Relaxed surfaces of Ga4ZnGeBeSnP8 (P-421m)

Miller indices refer to the conventional cell with roughly a = 5.4 Å, c = 21.7 Å. A slab's termination, or an adsorbate's site, needn't be the most stable one. Unless it was free, the lattice is the bulk crystal's, which may come from another functional.

A (110) slab (6 Be, 24 Ga, 6 Ge, 48 P, 6 Sn and 6 Zn atoms), relaxed in r2SCAN with the first 32 atoms held:
96
Lattice="7.6964 0 0 0 21.6773 0 0 0 24.102" pbc="T T F"
P 5.772 9.473 10.996
P 1.924 14.901 10.988
Ga 0 0 11.19
Ga 3.848 0 11.19
P 1.924 4.047 11.175
P 5.772 4.047 11.204
Ga 0 5.412 11.19
Ga 3.848 5.412 11.19
Ga 0 10.839 11.19
Ga 3.848 10.839 11.19
Ga 0 16.266 11.19
Ga 3.848 16.266 11.19
P 1.924 20.315 11.209
P 5.772 20.315 11.171
P 1.924 9.473 11.383
P 5.772 14.901 11.391
P 3.867 1.362 13.114
P 7.678 1.362 13.114
Zn 1.924 2.702 13.114
Ge 5.772 2.707 13.114
P 0.201 6.776 13.114
P 3.647 6.776 13.114
Be 1.924 8.128 13.114
Sn 5.772 8.119 13.114
P 4.042 12.204 13.114
P 7.503 12.204 13.114
Be 5.772 13.549 13.114
Sn 1.924 13.558 13.114
P 0.014 17.63 13.114
P 3.834 17.63 13.114
Ge 1.924 18.97 13.114
Zn 5.772 18.976 13.114
P 5.772 3.901 7.02
P 1.924 20.186 6.997
P 1.924 9.392 7.085
P 5.772 14.837 7.062
P 1.924 3.917 7.249
P 5.772 9.287 7.259
P 1.924 14.72 7.28
P 5.772 20.19 7.261
Ga 3.935 5.038 7.743
Ga 7.609 5.038 7.743
Ga 0.097 21.314 7.741
Ga 3.752 21.314 7.741
Ga 3.89 10.477 7.761
Ga 7.655 10.477 7.761
Ga 0.032 15.916 7.751
Ga 3.817 15.916 7.751
Zn 1.924 19.076 9.147
Ge 1.924 2.698 9.241
Zn 5.772 2.784 9.152
Sn 1.924 8.097 9.244
Be 5.772 8.179 9.191
Be 1.924 13.602 9.189
Sn 5.772 13.551 9.241
Ge 5.772 18.965 9.238
P 3.855 1.386 9.265
P 7.69 1.386 9.265
P 4.066 6.792 9.268
P 7.479 6.792 9.268
P 0.207 12.23 9.267
P 3.641 12.23 9.267
P 0.015 17.669 9.271
P 3.833 17.669 9.271
P 1.924 9.531 14.832
P 5.772 14.955 14.805
P 5.772 4.063 15.025
P 1.924 20.33 15.006
Ga 0.011 0.025 15.09
Ga 3.837 0.025 15.09
P 1.924 4.081 15.058
Ga 3.863 5.439 15.088
Ga 7.682 5.439 15.088
Ga 3.856 10.868 15.089
Ga 7.689 10.868 15.089
Ga 0.009 16.291 15.089
Ga 3.839 16.291 15.089
P 5.772 20.348 15.08
P 5.772 9.481 15.229
P 1.924 14.91 15.25
Ge 1.924 2.331 16.529
Be 5.772 7.796 16.524
Be 1.924 13.215 16.528
Ge 5.772 18.586 16.538
Zn 5.772 2.335 16.571
Sn 1.924 7.768 16.584
Sn 5.772 13.221 16.587
Zn 1.924 18.617 16.575
P 0.052 1.225 17.139
P 3.796 1.225 17.139
P 4.054 6.659 17.12
P 7.491 6.659 17.12
P 0.197 12.091 17.119
P 3.651 12.091 17.119
P 3.895 17.49 17.142
P 7.649 17.49 17.142

A (104) slab (6 Be, 24 Ga, 6 Ge, 48 P, 6 Sn and 6 Zn atoms), relaxed in r2SCAN:
96
Lattice="5.4422 0 0 0 30.7211 0 0 0 24.0888" pbc="T T F"
P 3.959 5.811 7.015
P 4.178 9.68 6.962
P 3.98 21.112 6.97
P 4.079 24.939 6.991
P 3.856 1.727 7.128
P 4.155 13.269 7.126
P 3.978 17.208 7.096
P 4.047 28.668 7.1
Sn 5.159 3.738 7.628
Be 5.175 11.501 7.638
Zn 5.143 19.176 7.593
Ga 5.142 22.93 7.65
Ga 5.17 7.74 7.651
Ga 5.142 15.282 7.661
Ge 5.161 26.739 7.704
Ga 5.157 30.614 7.695
Ga 2.818 13.43 9.019
Ga 2.877 21.043 9.043
P 1.568 0.054 9.078
Be 2.802 1.859 9.113
Ga 2.789 5.723 9.116
Sn 2.82 9.639 9.064
P 1.288 11.608 9.065
Ge 2.816 17.248 9.088
P 1.461 19.152 9.137
Zn 2.83 24.882 9.107
Ga 2.76 28.728 9.125
P 1.462 15.342 9.178
P 1.46 22.977 9.18
P 1.431 26.8 9.209
P 1.593 3.673 9.261
P 1.357 7.569 9.292
P 4.021 1.948 10.96
P 4.298 5.813 10.965
P 4.125 13.405 11.042
P 4.138 17.243 11.05
Ga 0.066 3.788 11.119
Be 0.077 7.65 11.096
P 4.304 9.456 11.123
Ga 0.074 11.52 11.097
Zn 0.084 15.328 11.105
Ga 0.103 19.144 11.088
P 4.167 21.08 11.057
Ge 0.111 22.954 11.119
P 4.169 24.864 11.069
Sn 0.065 30.632 11.128
Ga 0.068 26.776 11.181
P 3.999 28.631 11.166
P 1.278 7.745 12.923
Ga 2.789 9.6 12.908
Ga 2.787 1.867 12.97
Sn 2.786 5.745 12.961
P 1.448 11.513 13.02
Ge 2.832 13.422 12.97
P 1.446 15.296 13.032
Ga 2.824 17.233 13.001
P 1.417 19.134 13.039
Zn 2.805 21.048 12.984
P 1.404 22.971 13.047
Ga 2.795 24.856 12.992
P 1.583 26.92 12.966
Be 2.798 28.727 12.993
P 1.299 3.707 13.128
P 1.577 30.563 13.124
P 4.315 1.982 14.828
P 4.078 28.807 14.797
P 4.152 9.576 14.88
P 4.181 13.399 14.908
P 4.183 21.034 14.911
Be 0.08 3.796 14.976
P 4.289 5.601 15.011
Ga 0.039 7.648 14.964
Zn 0.109 11.494 14.982
Ga 0.156 15.333 15.046
P 4.182 17.224 14.952
Ge 0.095 19.128 15.001
P 4.01 24.768 15.024
Sn 0.098 26.737 15.024
Ga 0.068 30.653 14.973
Ga 0.097 22.946 15.069
Ga 2.435 5.763 16.394
Ge 2.44 9.638 16.385
Ga 2.421 13.447 16.439
Ga 2.421 21.094 16.428
Ga 2.449 28.636 16.438
Sn 2.438 1.917 16.46
Zn 2.422 17.2 16.496
Be 2.453 24.875 16.451
P 1.135 3.928 16.961
P 1.326 7.708 16.988
P 1.257 19.168 16.993
P 1.434 23.107 16.963
P 1.358 11.437 17.097
P 1.258 15.264 17.119
P 1.457 26.696 17.127
P 1.238 30.565 17.074

A (110) slab (6 Be, 24 Ga, 6 Ge, 48 P, 6 Sn and 6 Zn atoms), relaxed in r2SCAN with the first 48 atoms held:
96
Lattice="7.6964 0 0 0 21.6773 0 0 0 26.2199" pbc="T T F"
P 5.772 9.473 10.996
P 1.924 14.901 10.988
Ga 0 0 11.19
Ga 3.848 0 11.19
P 1.924 4.047 11.175
P 5.772 4.047 11.204
Ga 0 5.412 11.19
Ga 3.848 5.412 11.19
Ga 0 10.839 11.19
Ga 3.848 10.839 11.19
Ga 0 16.266 11.19
Ga 3.848 16.266 11.19
P 1.924 20.315 11.209
P 5.772 20.315 11.171
P 1.924 9.473 11.383
P 5.772 14.901 11.391
P 3.867 1.362 13.114
P 7.678 1.362 13.114
Zn 1.924 2.702 13.114
Ge 5.772 2.707 13.114
P 0.201 6.776 13.114
P 3.647 6.776 13.114
Be 1.924 8.128 13.114
Sn 5.772 8.119 13.114
P 4.042 12.204 13.114
P 7.503 12.204 13.114
Be 5.772 13.549 13.114
Sn 1.924 13.558 13.114
P 0.014 17.63 13.114
P 3.834 17.63 13.114
Ge 1.924 18.97 13.114
Zn 5.772 18.976 13.114
P 1.924 9.473 14.844
P 5.772 14.901 14.836
Ga 0 0 15.038
Ga 3.848 0 15.038
P 5.772 4.047 15.024
Ga 0 5.412 15.038
Ga 3.848 5.412 15.038
Ga 0 10.839 15.038
Ga 3.848 10.839 15.038
Ga 0 16.266 15.038
Ga 3.848 16.266 15.038
P 1.924 20.315 15.019
P 1.924 4.047 15.052
P 5.772 20.315 15.057
P 5.772 9.473 15.232
P 1.924 14.901 15.239
P 1.924 20.134 6.977
P 5.772 14.788 7.087
P 1.924 14.685 7.324
P 5.772 20.148 7.262
Ga 0.097 21.247 7.722
Ga 3.751 21.247 7.722
Ga 0.02 15.848 7.777
Ga 3.829 15.848 7.777
P 4.06 6.603 9.135
P 7.485 6.603 9.135
P 0.061 1.373 9.2
P 3.788 1.373 9.2
Ge 1.924 2.78 9.232
Sn 5.772 13.384 9.217
Be 1.924 13.525 9.227
Zn 1.924 19.041 9.158
P 0.228 12.156 9.286
P 3.62 12.156 9.286
P 0.016 17.648 9.265
P 3.832 17.648 9.265
Ge 5.772 18.928 9.256
Zn 5.772 2.449 9.571
Sn 1.924 7.725 9.64
Be 5.772 7.763 9.723
Ge 5.772 18.562 16.526
Be 1.924 13.252 16.598
Zn 1.924 18.588 16.57
Ge 1.924 2.546 16.932
P 0.02 1.201 17.024
P 3.829 1.201 17.024
Zn 5.772 2.628 17.036
P 4.072 6.78 16.959
P 7.473 6.78 16.959
Sn 1.924 8.074 16.976
Be 5.772 8.176 17.035
P 0.097 12.282 16.959
P 3.751 12.282 16.959
P 3.894 17.454 17.114
P 7.651 17.454 17.114
Sn 5.772 13.9 17.2
Ga 3.931 4.964 18.423
Ga 7.614 4.964 18.423
Ga 3.881 10.479 18.418
Ga 7.663 10.479 18.418
P 1.924 3.854 18.895
P 5.772 9.308 18.949
P 5.772 3.824 19.125
P 1.924 9.399 19.114

A (110) slab (6 Be, 24 Ga, 6 Ge, 48 P, 6 Sn and 6 Zn atoms), relaxed in r2SCAN with the first 48 atoms held:
96
Lattice="7.6964 0 0 0 21.6773 0 0 0 26.2199" pbc="T T F"
P 5.772 9.473 10.996
P 1.924 14.901 10.988
Ga 0 0 11.19
Ga 3.848 0 11.19
P 1.924 4.047 11.175
P 5.772 4.047 11.204
Ga 0 5.412 11.19
Ga 3.848 5.412 11.19
Ga 0 10.839 11.19
Ga 3.848 10.839 11.19
Ga 0 16.266 11.19
Ga 3.848 16.266 11.19
P 1.924 20.315 11.209
P 5.772 20.315 11.171
P 1.924 9.473 11.383
P 5.772 14.901 11.391
P 3.867 1.362 13.114
P 7.678 1.362 13.114
Zn 1.924 2.702 13.114
Ge 5.772 2.707 13.114
P 0.201 6.776 13.114
P 3.647 6.776 13.114
Be 1.924 8.128 13.114
Sn 5.772 8.119 13.114
P 4.042 12.204 13.114
P 7.503 12.204 13.114
Be 5.772 13.549 13.114
Sn 1.924 13.558 13.114
P 0.014 17.63 13.114
P 3.834 17.63 13.114
Ge 1.924 18.97 13.114
Zn 5.772 18.976 13.114
P 1.924 9.473 14.844
P 5.772 14.901 14.836
Ga 0 0 15.038
Ga 3.848 0 15.038
P 5.772 4.047 15.024
Ga 0 5.412 15.038
Ga 3.848 5.412 15.038
Ga 0 10.839 15.038
Ga 3.848 10.839 15.038
Ga 0 16.266 15.038
Ga 3.848 16.266 15.038
P 1.924 20.315 15.019
P 1.924 4.047 15.052
P 5.772 20.315 15.057
P 5.772 9.473 15.232
P 1.924 14.901 15.239
P 1.924 20.149 6.983
P 5.772 14.785 7.094
P 1.924 14.696 7.329
P 5.772 20.159 7.263
Ga 0.096 21.263 7.734
Ga 3.753 21.263 7.734
Ga 0.015 15.855 7.781
Ga 3.834 15.855 7.781
P 4.065 6.605 9.134
P 7.48 6.605 9.134
P 0.074 1.381 9.216
P 3.774 1.381 9.216
Ge 1.924 2.834 9.171
Sn 5.772 13.392 9.234
Be 1.924 13.525 9.213
Zn 1.924 19.049 9.152
P 0.226 12.151 9.282
P 3.622 12.151 9.282
P 0.017 17.652 9.268
P 3.831 17.652 9.268
Ge 5.772 18.935 9.251
Zn 5.772 2.433 9.575
Sn 1.924 7.716 9.644
Be 5.772 7.766 9.724
Ge 5.772 18.558 16.526
Be 1.924 13.249 16.598
Zn 1.924 18.585 16.567
Ge 1.924 2.563 16.945
P 0.007 1.276 16.979
P 3.841 1.276 16.979
P 4.072 6.785 16.956
P 7.473 6.785 16.956
Sn 1.924 8.077 16.975
Be 5.772 8.178 17.037
P 0.094 12.283 16.958
P 3.754 12.283 16.958
Zn 5.772 2.653 17.073
P 3.893 17.455 17.116
P 7.652 17.455 17.116
Sn 5.772 13.906 17.202
Ga 3.924 4.981 18.435
Ga 7.62 4.981 18.435
Ga 3.882 10.482 18.419
Ga 7.662 10.482 18.419
P 1.924 3.867 18.911
P 5.772 9.31 18.951
P 5.772 3.868 19.148
P 1.924 9.403 19.113

A (111) slab (6 Be, 24 Ga, 6 Ge, 48 P, 6 Sn and 6 Zn atoms), relaxed in r2SCAN with the first 36 atoms held:
96
Lattice="7.6964 0 0 3.8482 22.0162 0 0 0 25.4288" pbc="T T F"
Sn 5.772 12.34 10.711
Be 9.621 12.332 10.709
P 1.924 2.642 10.929
P 5.772 2.637 10.957
Ga 3.848 3.983 11.181
Ga 7.696 3.983 11.181
P 3.862 16.35 11.423
P 7.682 16.35 11.423
P 5.772 8.016 11.7
Ge 5.772 17.669 11.657
Zn 9.621 17.675 11.658
P 1.924 7.948 12.082
Ga 3.848 9.327 12.13
Ga 7.696 9.327 12.13
P 3.829 21.676 12.368
P 7.715 21.676 12.368
Zn 1.924 0.978 12.602
Ge 5.772 0.984 12.603
P 9.621 13.361 12.642
P 5.772 13.291 13.038
Ga 3.848 14.67 13.079
Ga 7.696 14.67 13.079
P 3.647 4.991 13.314
P 7.898 4.991 13.314
Sn 5.772 6.313 13.549
Be 1.924 6.321 13.551
P 5.772 18.661 13.768
P 9.621 18.654 13.805
Ga 3.848 19.998 14.024
Ga 7.696 19.998 14.024
P 4.042 10.335 14.263
P 7.503 10.335 14.263
Be 5.772 11.659 14.498
Sn 9.621 11.668 14.5
P 1.924 1.965 14.746
P 5.772 1.97 14.718
P 5.772 3.189 6.86
P 1.924 3.183 7.058
P 3.803 16.893 7.513
P 7.738 16.895 7.515
Ga 3.924 4.178 7.742
Ga 7.621 4.178 7.742
P 1.924 8.638 7.845
P 5.773 8.499 7.994
Zn 5.77 17.903 8.254
Ge 9.62 17.85 8.306
P 0.042 0.246 8.41
P 3.805 0.245 8.408
Zn 5.771 1.631 8.698
Ga 3.89 9.572 8.705
Ga 7.655 9.572 8.704
Ge 1.925 1.583 8.796
P 5.771 13.91 8.778
Ga 3.876 15.249 9.238
Ga 7.665 15.249 9.237
P 9.619 13.992 9.426
P 4.071 5.679 9.535
P 7.474 5.679 9.534
Sn 1.924 6.955 9.724
Be 5.773 7.054 9.68
P 9.62 19.388 10.008
P 5.772 19.36 10.06
Ga 3.855 20.763 10.158
Ga 7.689 20.763 10.158
P 3.654 11.024 10.512
P 7.891 11.024 10.512
Ga 3.827 3.308 14.996
Ga 7.718 3.309 14.996
P 3.854 15.758 15.211
P 7.692 15.758 15.211
P 1.925 7.377 15.509
Ge 9.621 17.056 15.499
Zn 5.773 17.143 15.594
P 5.773 7.271 15.887
Ga 3.858 8.644 15.944
Ga 7.688 8.644 15.944
Zn 5.774 0.064 16.02
P 7.59 21.05 16.183
P 3.958 21.05 16.183
P 5.773 12.694 16.539
Ga 3.796 13.896 16.494
Ga 7.75 13.895 16.493
Ge 1.926 0.543 16.699
Sn 1.924 5.307 16.917
Be 5.773 5.373 16.854
P 9.621 12.639 16.995
P 4.063 4.153 17.233
P 7.482 4.153 17.234
Ga 3.949 19.064 17.349
Ga 7.597 19.064 17.35
P 9.622 17.858 17.666
Be 1.926 10.687 17.85
Sn 5.773 10.608 17.949
P 5.773 17.798 17.905
P 3.631 9.476 18.201
P 7.916 9.477 18.201

A (111) slab (6 Be, 24 Ga, 6 Ge, 48 P, 6 Sn and 6 Zn atoms), relaxed in r2SCAN with the first 36 atoms held:
96
Lattice="7.6964 0 0 3.8482 22.0162 0 0 0 25.4288" pbc="T T F"
Sn 5.772 12.34 10.711
Be 9.621 12.332 10.709
P 1.924 2.642 10.929
P 5.772 2.637 10.957
Ga 3.848 3.983 11.181
Ga 7.696 3.983 11.181
P 3.862 16.35 11.423
P 7.682 16.35 11.423
P 5.772 8.016 11.7
Ge 5.772 17.669 11.657
Zn 9.621 17.675 11.658
P 1.924 7.948 12.082
Ga 3.848 9.327 12.13
Ga 7.696 9.327 12.13
P 3.829 21.676 12.368
P 7.715 21.676 12.368
Zn 1.924 0.978 12.602
Ge 5.772 0.984 12.603
P 9.621 13.361 12.642
P 5.772 13.291 13.038
Ga 3.848 14.67 13.079
Ga 7.696 14.67 13.079
P 3.647 4.991 13.314
P 7.898 4.991 13.314
Sn 5.772 6.313 13.549
Be 1.924 6.321 13.551
P 5.772 18.661 13.768
P 9.621 18.654 13.805
Ga 3.848 19.998 14.024
Ga 7.696 19.998 14.024
P 4.042 10.335 14.263
P 7.503 10.335 14.263
Be 5.772 11.659 14.498
Sn 9.621 11.668 14.5
P 1.924 1.965 14.746
P 5.772 1.97 14.718
P 5.772 3.224 6.84
P 1.924 3.193 7.056
P 3.805 16.888 7.513
P 7.74 16.888 7.513
Ga 3.922 4.189 7.736
Ga 7.621 4.189 7.736
P 1.924 8.636 7.847
P 5.772 8.5 7.992
Ge 9.62 17.843 8.302
Zn 5.772 17.896 8.253
P 3.824 0.298 8.468
P 7.72 0.299 8.469
Zn 5.772 1.656 8.671
Ga 3.89 9.571 8.705
Ga 7.654 9.571 8.705
Ge 1.924 1.587 8.785
P 5.772 13.912 8.783
Ga 3.874 15.244 9.241
Ga 7.67 15.244 9.241
P 9.62 13.981 9.411
P 4.071 5.681 9.537
P 7.473 5.681 9.537
Sn 1.924 6.954 9.726
Be 5.772 7.056 9.68
P 9.62 19.386 10.002
P 5.772 19.36 10.057
Ga 3.855 20.75 10.162
Ga 7.689 20.75 10.162
P 3.653 11.023 10.513
P 7.891 11.023 10.513
Ga 3.826 3.309 14.995
Ga 7.718 3.309 14.995
P 3.854 15.76 15.211
P 7.691 15.76 15.211
P 1.924 7.374 15.509
Ge 9.621 17.059 15.501
Zn 5.772 17.143 15.595
P 5.772 7.271 15.887
Ga 3.856 8.644 15.943
Ga 7.688 8.644 15.943
Zn 5.772 0.06 16.019
P 3.958 21.051 16.182
P 7.587 21.051 16.182
P 5.772 12.694 16.542
Ga 3.796 13.898 16.495
Ga 7.748 13.898 16.495
Ge 1.924 0.545 16.704
Sn 1.924 5.303 16.915
Be 5.772 5.374 16.851
P 9.62 12.64 16.993
P 4.065 4.15 17.233
P 7.479 4.15 17.233
Ga 3.948 19.065 17.35
Ga 7.597 19.065 17.35
P 9.62 17.86 17.669
Be 1.924 10.69 17.849
P 5.772 17.799 17.904
Sn 5.772 10.606 17.95
P 3.626 9.475 18.2
P 7.918 9.475 18.2

A (001) slab (4 Be, 16 Ga, 4 Ge, 32 P, 4 Sn and 4 Zn atoms), relaxed in r2SCAN with the first 32 atoms held:
64
Lattice="7.6964 0 0 0 7.6964 0 0 0 34.6178" pbc="T T F"
P 3.862 1.924 12.55
P 7.682 1.924 12.55
P 0.014 5.772 12.55
P 3.834 5.772 12.55
Ga 0 0 13.914
Ga 3.848 0 13.914
Ga 0 3.848 13.914
Ga 3.848 3.848 13.914
P 1.924 0.201 15.279
P 1.924 3.647 15.279
P 5.772 4.05 15.279
P 5.772 7.495 15.279
Be 1.924 1.924 16.63
Sn 5.772 1.924 16.621
Sn 1.924 5.772 16.621
Be 5.772 5.772 16.63
P 0.194 1.924 17.975
P 3.654 1.924 17.975
P 4.042 5.772 17.975
P 7.503 5.772 17.975
Ga 0 0 19.341
Ga 3.848 0 19.341
Ga 0 3.848 19.341
Ga 3.848 3.848 19.341
P 5.772 0.194 20.706
P 5.772 3.654 20.706
P 1.924 4.042 20.706
P 1.924 7.503 20.706
Sn 1.924 1.924 22.06
Be 5.772 1.924 22.051
Be 1.924 5.772 22.051
Sn 5.772 5.772 22.06
P 4.639 5.772 7.066
P 6.906 5.772 7.066
P 0.891 1.924 7.497
P 2.957 1.924 7.497
Ga 3.864 4.02 8.466
Ga 7.68 4.02 8.466
Ga 3.864 7.525 8.466
Ga 7.68 7.524 8.466
P 5.772 0.088 9.837
P 5.772 3.76 9.837
P 1.924 3.947 9.866
P 1.924 7.598 9.866
Zn 5.772 5.772 11.144
Zn 1.924 1.924 11.161
Ge 5.772 1.924 11.226
Ge 1.924 5.772 11.259
P 4.043 1.924 23.376
P 7.508 1.924 23.437
P 0.207 5.772 23.413
P 3.642 5.772 23.391
Ga 3.911 3.849 24.742
Ga 3.911 7.695 24.742
Ga 0.008 3.858 24.807
Ga 0.008 7.686 24.807
P 1.936 3.861 26.203
P 5.791 4.02 26.174
P 5.791 7.525 26.174
P 1.936 7.683 26.203
Zn 5.366 1.924 26.899
Ge 2.816 1.924 27.043
Zn 3.093 5.772 27.15
Ge 5.487 5.772 27.823

A (110) slab (12 Be, 48 Ga, 12 Ge, 96 P, 12 Sn and 12 Zn atoms), relaxed in r2SCAN:
192
Lattice="7.6964 0 0 0 43.3546 0 0 0 25.8246" pbc="T T F"
P 0.05 1.296 6.912
P 3.799 1.296 6.912
P 4.06 6.761 6.953
P 7.485 6.761 6.953
P 0.199 12.176 6.986
P 3.65 12.176 6.986
P 3.883 17.56 6.978
P 7.662 17.56 6.978
Ge 1.924 2.346 7.533
Zn 5.772 2.368 7.498
Sn 1.924 7.835 7.507
Sn 5.772 13.281 7.533
Be 5.772 7.883 7.573
Be 1.924 13.285 7.587
Ge 5.772 18.612 7.553
Zn 1.924 18.664 7.565
P 1.924 36.602 8.745
P 5.772 41.898 8.686
P 1.924 25.638 8.764
P 5.772 31.131 8.802
P 5.772 9.562 8.886
P 1.924 14.97 8.88
P 1.924 41.933 8.879
Ga 3.903 43.248 8.872
Ga 7.642 43.248 8.872
P 1.924 4.14 9.006
P 5.772 4.124 9.041
Ga 3.857 5.483 8.958
Ga 7.688 5.483 8.958
Ga 3.852 10.935 9.015
Ga 7.693 10.935 9.015
Ga 0.01 16.335 9.048
Ga 3.838 16.335 9.048
P 5.772 20.443 8.967
P 5.772 25.652 8.994
P 1.924 31.027 8.976
P 5.772 36.483 8.983
P 1.924 20.392 9.124
P 1.924 9.603 9.273
P 5.772 15.018 9.329
Ga 3.861 21.576 9.548
Ga 7.684 21.576 9.548
Ga 0.09 26.789 9.495
Ga 3.758 26.789 9.495
Ga 0.041 32.218 9.485
Ga 3.807 32.218 9.485
Ga 3.878 37.688 9.456
Ga 7.666 37.688 9.456
Zn 5.772 40.836 10.715
P 3.861 1.409 10.83
P 7.683 1.409 10.83
Ge 1.924 40.766 10.834
Zn 1.924 2.746 10.935
Ge 5.772 2.747 10.945
P 0.199 6.855 10.93
P 3.649 6.855 10.93
Zn 1.924 24.595 10.921
Be 1.924 29.913 10.899
Sn 1.924 35.303 10.903
Be 5.772 35.349 10.865
Be 1.924 8.206 11.007
Sn 5.772 8.201 11.008
P 4.043 12.28 10.985
P 7.502 12.28 10.985
Sn 1.924 13.636 11.047
P 0.012 17.703 10.994
P 3.836 17.703 10.994
Ge 5.772 24.511 11.022
P 0.217 28.527 11.027
P 3.631 28.527 11.027
Sn 5.772 29.832 10.956
P 4.055 33.978 10.985
P 7.49 33.978 10.985
P 3.855 39.445 10.97
P 7.69 39.445 10.97
Be 5.772 13.626 11.062
Zn 5.772 19.045 11.101
P 0.007 23.189 11.131
P 3.841 23.189 11.131
Ge 1.924 19.024 11.151
Ga 3.853 0.084 12.734
Ga 7.692 0.084 12.734
P 1.924 9.534 12.741
P 1.924 31.222 12.687
P 5.772 36.664 12.664
Ga 3.854 5.494 12.834
Ga 7.691 5.494 12.834
P 5.772 14.978 12.768
P 1.924 42.083 12.827
P 5.772 42.067 12.806
P 1.924 4.125 12.865
P 5.772 4.12 12.86
Ga 0 10.914 12.902
Ga 3.848 10.914 12.902
Ga 0 32.591 12.922
Ga 3.848 32.591 12.922
Ga 0.006 38.036 12.862
Ga 3.843 38.036 12.862
Ga 3.854 16.359 12.963
Ga 7.691 16.359 12.963
P 1.924 20.39 13.018
P 5.772 20.406 12.998
P 1.924 25.797 12.965
P 5.772 25.802 12.959
Ga 0.006 27.171 12.991
Ga 3.843 27.171 12.991
P 5.772 9.544 13.138
Ga 0.005 21.761 13.09
Ga 3.843 21.761 13.09
P 5.772 31.211 13.084
P 1.924 36.656 13.057
P 1.924 14.987 13.16
P 3.855 1.512 14.694
P 7.69 1.512 14.694
Zn 1.924 40.723 14.723
Ge 5.772 40.701 14.674
Ge 1.924 2.834 14.803
P 4.065 6.85 14.797
P 7.479 6.85 14.797
P 0.206 12.301 14.839
P 3.642 12.301 14.839
Sn 1.924 29.878 14.817
Be 5.772 29.884 14.817
P 0.195 33.958 14.84
P 3.653 33.958 14.84
Be 1.924 35.304 14.763
Sn 5.772 35.313 14.777
P 3.861 39.38 14.831
P 7.684 39.38 14.831
Zn 5.772 2.918 14.904
Sn 1.924 8.155 14.869
Be 5.772 8.236 14.926
Sn 5.772 13.626 14.922
P 0.007 17.767 14.854
P 3.841 17.767 14.854
Ge 1.924 24.425 14.88
Zn 5.772 24.424 14.89
P 4.047 28.532 14.895
P 7.498 28.532 14.895
Be 1.924 13.672 14.959
Ge 5.772 19.088 14.99
P 0.013 23.086 14.994
P 3.835 23.086 14.994
Zn 1.924 19.159 15.11
Ga 3.938 5.111 16.33
Ga 7.606 5.111 16.33
Ga 3.889 10.54 16.34
Ga 7.656 10.54 16.34
Ga 0.012 43.253 16.277
Ga 3.836 43.253 16.277
Ga 0.03 16.011 16.368
Ga 3.818 16.011 16.368
P 1.924 36.696 16.495
P 5.772 31.281 16.552
P 5.772 42.069 16.7
P 1.924 3.975 16.831
P 5.772 9.35 16.849
P 1.924 14.806 16.842
P 1.924 25.801 16.784
P 5.772 25.818 16.819
Ga 0.003 32.612 16.81
Ga 3.845 32.612 16.81
Ga 3.859 38.012 16.776
Ga 7.686 38.012 16.776
P 5.772 20.255 16.945
Ga 0.009 27.16 16.866
Ga 3.839 27.16 16.866
P 1.924 31.24 16.939
P 5.772 36.647 16.945
P 1.924 42.12 16.858
P 1.924 9.453 17.023
Ga 0.055 21.571 16.953
Ga 3.793 21.571 16.953
P 5.772 3.961 17.061
P 5.772 14.925 17.079
P 1.924 20.221 17.138
Be 5.772 34.962 18.237
Zn 1.924 24.045 18.326
Ge 5.772 24.023 18.292
Sn 5.772 29.512 18.317
Be 1.924 29.561 18.251
Sn 1.924 34.958 18.292
Ge 1.924 40.289 18.272
Zn 5.772 40.341 18.26
P 4.047 33.854 18.839
P 7.498 33.854 18.839
P 0.035 39.237 18.846
P 3.813 39.237 18.846
P 3.898 22.973 18.912
P 7.647 22.973 18.912
P 0.211 28.438 18.871
P 3.637 28.438 18.871
